Relaxed surfaces of Mo5N9 (P-6m2)

Miller indices refer to the conventional cell with roughly a = 2.9 Å, c = 18.3 Å. A slab's termination, or an adsorbate's site, needn't be the most stable one. Unless it was free, the lattice is the bulk crystal's, which may come from another functional.

A (0001) slab (5 Mo and 9 N atoms), relaxed in r2SCAN with the first 7 atoms held:
14
Lattice="2.9071 0 0 -1.4535 2.5176 0 0 0 31.4412" pbc="T T F"
N 0 0 6.181
Mo 1.454 0.839 7.234
N 0 0 8.528
N 0 0 9.903
Mo 0 1.678 11.144
N 0 0 12.386
N 0 0 13.763
Mo 1.454 0.839 15.006
N 0 0 16.249
N 0 0 17.621
Mo 0 1.678 18.874
N 0 0 20.214
Mo 0 1.678 21.733
N 0 0 22.818

A (0001) slab with F added as an adsorbate (1 F, 35 Mo and 63 N atoms), relaxed in r2SCAN with the first 49 atoms held:
99
Lattice="-1.4535 7.5528 0 -7.2677 2.5176 0 0 0 31.4412" pbc="T T F"
N 0 0 6.181
N -4.361 2.518 6.181
N -1.454 2.518 6.181
N -5.814 5.035 6.181
N -2.907 5.035 6.181
N -7.268 7.553 6.181
N -4.361 7.553 6.181
Mo -1.454 0.839 7.234
Mo -5.814 3.357 7.234
Mo -2.907 3.357 7.234
Mo -7.268 5.874 7.234
Mo -4.361 5.874 7.234
Mo -1.454 5.874 7.234
Mo -5.814 8.392 7.234
N 0 0 8.528
N -4.361 2.518 8.528
N -1.454 2.518 8.528
N -5.814 5.035 8.528
N -2.907 5.035 8.528
N -7.268 7.553 8.528
N -4.361 7.553 8.528
N 0 0 9.903
N -4.361 2.518 9.903
N -1.454 2.518 9.903
N -5.814 5.035 9.903
N -2.907 5.035 9.903
N -7.268 7.553 9.903
N -4.361 7.553 9.903
Mo -2.907 1.678 11.144
Mo -7.268 4.196 11.144
Mo -4.361 4.196 11.144
Mo -1.454 4.196 11.144
Mo -5.814 6.714 11.144
Mo -2.907 6.714 11.144
Mo -7.268 9.231 11.144
N 0 0 12.386
N -4.361 2.518 12.386
N -1.454 2.518 12.386
N -5.814 5.035 12.386
N -2.907 5.035 12.386
N -7.268 7.553 12.386
N -4.361 7.553 12.386
N 0 0 13.763
N -4.361 2.518 13.763
N -1.454 2.518 13.763
N -5.814 5.035 13.763
N -2.907 5.035 13.763
N -7.268 7.553 13.763
N -4.361 7.553 13.763
Mo -1.454 0.84 15.005
Mo -5.814 3.357 15.005
Mo -2.907 3.357 15.006
Mo -7.268 5.874 15.006
Mo -4.36 5.875 15.006
Mo -1.454 5.874 15.005
Mo -5.815 8.392 15.006
N 0 0 16.244
N -5.811 5.034 16.247
N -7.27 7.55 16.247
N -4.362 7.556 16.247
N -4.359 2.519 16.251
N -1.456 2.518 16.251
N -2.906 5.033 16.251
N 0 0 17.618
N -4.358 2.522 17.622
N -1.459 2.518 17.622
N -5.812 5.037 17.62
N -2.904 5.03 17.622
N -7.267 7.55 17.62
N -4.363 7.554 17.62
Mo -2.91 1.67 18.891
Mo -7.267 4.197 18.863
Mo -4.366 4.203 18.891
Mo -1.445 4.197 18.891
Mo -5.814 6.714 18.864
Mo -2.908 6.714 18.863
Mo -7.268 9.23 18.863
N 0 0 20.245
N -4.382 2.515 20.174
N -1.44 2.5 20.174
N -5.827 5.051 20.225
N -2.899 5.055 20.174
N -4.368 7.534 20.225
N -7.248 7.556 20.225
Mo -7.307 4.208 21.634
Mo -2.898 6.674 21.634
Mo -7.238 9.259 21.634
Mo -5.814 6.714 21.666
Mo -2.908 1.581 21.9
Mo -4.444 4.246 21.9
Mo -1.369 4.244 21.9
N -4.304 2.543 22.832
N -1.504 2.554 22.832
N -5.852 5.038 22.823
N -2.913 4.974 22.832
N -4.344 7.519 22.823
N -7.246 7.584 22.823
N 0 0 22.868
F 0 0 24.239

A (0001) slab with F added as an adsorbate (1 F, 35 Mo and 63 N atoms), relaxed in r2SCAN with the first 49 atoms held:
99
Lattice="-1.4535 7.5528 0 -7.2677 2.5176 0 0 0 31.4412" pbc="T T F"
N 0 0 6.128
N -4.361 2.518 6.128
N -1.454 2.518 6.128
N -5.814 5.035 6.128
N -2.907 5.035 6.128
N -7.268 7.553 6.128
N -4.361 7.553 6.128
Mo -2.907 1.678 7.212
Mo -7.268 4.196 7.212
Mo -4.361 4.196 7.212
Mo -1.454 4.196 7.212
Mo -5.814 6.714 7.212
Mo -2.907 6.714 7.212
Mo -7.268 9.231 7.212
N 0 0 8.732
N -4.361 2.518 8.732
N -1.454 2.518 8.732
N -5.814 5.035 8.732
N -2.907 5.035 8.732
N -7.268 7.553 8.732
N -4.361 7.553 8.732
Mo -2.907 1.678 10.073
Mo -7.268 4.196 10.073
Mo -4.361 4.196 10.073
Mo -1.454 4.196 10.073
Mo -5.814 6.714 10.073
Mo -2.907 6.714 10.073
Mo -7.268 9.231 10.073
N 0 0 11.32
N -4.361 2.518 11.32
N -1.454 2.518 11.32
N -5.814 5.035 11.32
N -2.907 5.035 11.32
N -7.268 7.553 11.32
N -4.361 7.553 11.32
N 0 0 12.693
N -4.361 2.518 12.693
N -1.454 2.518 12.693
N -5.814 5.035 12.693
N -2.907 5.035 12.693
N -7.268 7.553 12.693
N -4.361 7.553 12.693
Mo -1.454 0.839 13.936
Mo -5.814 3.357 13.936
Mo -2.907 3.357 13.936
Mo -7.268 5.874 13.936
Mo -4.361 5.874 13.936
Mo -1.454 5.874 13.936
Mo -5.814 8.392 13.936
N 0 0.001 15.179
N -4.36 2.517 15.179
N -1.454 2.518 15.181
N -5.815 5.035 15.179
N -2.907 5.035 15.179
N -7.268 7.552 15.179
N -4.36 7.553 15.179
N 0 0.001 16.556
N -4.359 2.517 16.556
N -1.454 2.518 16.558
N -5.815 5.035 16.556
N -2.907 5.035 16.556
N -7.269 7.552 16.556
N -4.36 7.553 16.556
Mo -2.905 1.679 17.801
Mo -7.269 4.197 17.801
Mo -4.361 4.196 17.795
Mo -1.454 4.194 17.801
Mo -5.814 6.714 17.795
Mo -2.907 6.714 17.795
Mo -7.268 9.231 17.793
N -4.365 2.516 19.039
N -5.81 5.036 19.038
N -2.91 5.039 19.038
N -4.363 7.549 19.038
N -7.267 7.558 19.039
N -8.717 10.068 19.039
N -1.454 2.518 19.054
N -7.263 2.517 20.411
N -4.364 2.514 20.411
N -1.454 2.518 20.444
N -5.812 5.038 20.411
N -2.91 5.036 20.411
N -4.36 7.549 20.411
N -7.269 7.557 20.411
Mo -1.453 0.82 21.677
Mo -5.813 3.359 21.719
Mo -2.924 3.366 21.677
Mo -7.252 5.884 21.677
Mo -4.361 5.874 21.719
Mo -1.456 5.874 21.719
Mo -5.813 8.39 21.719
N -7.268 2.534 22.76
N -4.346 2.51 22.76
N -5.829 5.038 22.761
N -2.902 5.021 22.761
N -7.282 7.544 22.76
N -4.351 7.564 22.761
N -1.454 2.518 22.876
F -1.454 2.518 24.25

A (0001) slab (35 Mo and 63 N atoms), relaxed in r2SCAN with the first 49 atoms held:
98
Lattice="-1.4535 7.5528 0 -7.2677 2.5176 0 0 0 31.4412" pbc="T T F"
N 0 0 6.181
N -4.361 2.518 6.181
N -1.454 2.518 6.181
N -5.814 5.035 6.181
N -2.907 5.035 6.181
N -7.268 7.553 6.181
N -4.361 7.553 6.181
Mo -1.454 0.839 7.234
Mo -5.814 3.357 7.234
Mo -2.907 3.357 7.234
Mo -7.268 5.874 7.234
Mo -4.361 5.874 7.234
Mo -1.454 5.874 7.234
Mo -5.814 8.392 7.234
N 0 0 8.528
N -4.361 2.518 8.528
N -1.454 2.518 8.528
N -5.814 5.035 8.528
N -2.907 5.035 8.528
N -7.268 7.553 8.528
N -4.361 7.553 8.528
N 0 0 9.903
N -4.361 2.518 9.903
N -1.454 2.518 9.903
N -5.814 5.035 9.903
N -2.907 5.035 9.903
N -7.268 7.553 9.903
N -4.361 7.553 9.903
Mo -2.907 1.678 11.144
Mo -7.268 4.196 11.144
Mo -4.361 4.196 11.144
Mo -1.454 4.196 11.144
Mo -5.814 6.714 11.144
Mo -2.907 6.714 11.144
Mo -7.268 9.231 11.144
N 0 0 12.386
N -4.361 2.518 12.386
N -1.454 2.518 12.386
N -5.814 5.035 12.386
N -2.907 5.035 12.386
N -7.268 7.553 12.386
N -4.361 7.553 12.386
N 0 0 13.763
N -4.361 2.518 13.763
N -1.454 2.518 13.763
N -5.814 5.035 13.763
N -2.907 5.035 13.763
N -7.268 7.553 13.763
N -4.361 7.553 13.763
Mo -1.455 0.84 15.005
Mo -5.813 3.358 15.005
Mo -2.907 3.357 15.005
Mo -7.267 5.873 15.007
Mo -4.36 5.875 15.007
Mo -1.453 5.873 15.005
Mo -5.815 8.392 15.007
N 0 0 16.238
N -5.809 5.036 16.249
N -7.27 7.548 16.249
N -4.364 7.557 16.249
N -4.358 2.521 16.252
N -1.458 2.518 16.252
N -2.906 5.031 16.252
N 0 0 17.61
N -4.355 2.527 17.623
N -1.464 2.518 17.623
N -5.808 5.039 17.624
N -2.902 5.026 17.623
N -7.268 7.546 17.624
N -4.367 7.556 17.624
Mo -2.915 1.669 18.897
Mo -7.266 4.196 18.854
Mo -4.365 4.208 18.897
Mo -1.441 4.194 18.897
Mo -5.814 6.714 18.873
Mo -2.908 6.715 18.854
Mo -7.268 9.23 18.854
N -4.399 2.515 20.146
N -1.432 2.485 20.146
N -2.89 5.07 20.146
N 0 0 20.188
N -5.835 5.039 20.232
N -4.354 7.533 20.232
N -7.254 7.569 20.232
Mo -7.335 4.167 21.639
Mo -2.848 6.67 21.639
Mo -7.259 9.304 21.639
Mo -5.814 6.714 21.655
Mo -2.905 1.547 21.97
Mo -4.476 4.26 21.97
Mo -1.341 4.264 21.97
N 0 0 22.767
N -4.294 2.55 22.846
N -1.515 2.559 22.846
N -5.869 5.047 22.842
N -2.912 4.961 22.846
N -4.343 7.5 22.842
N -7.23 7.594 22.842
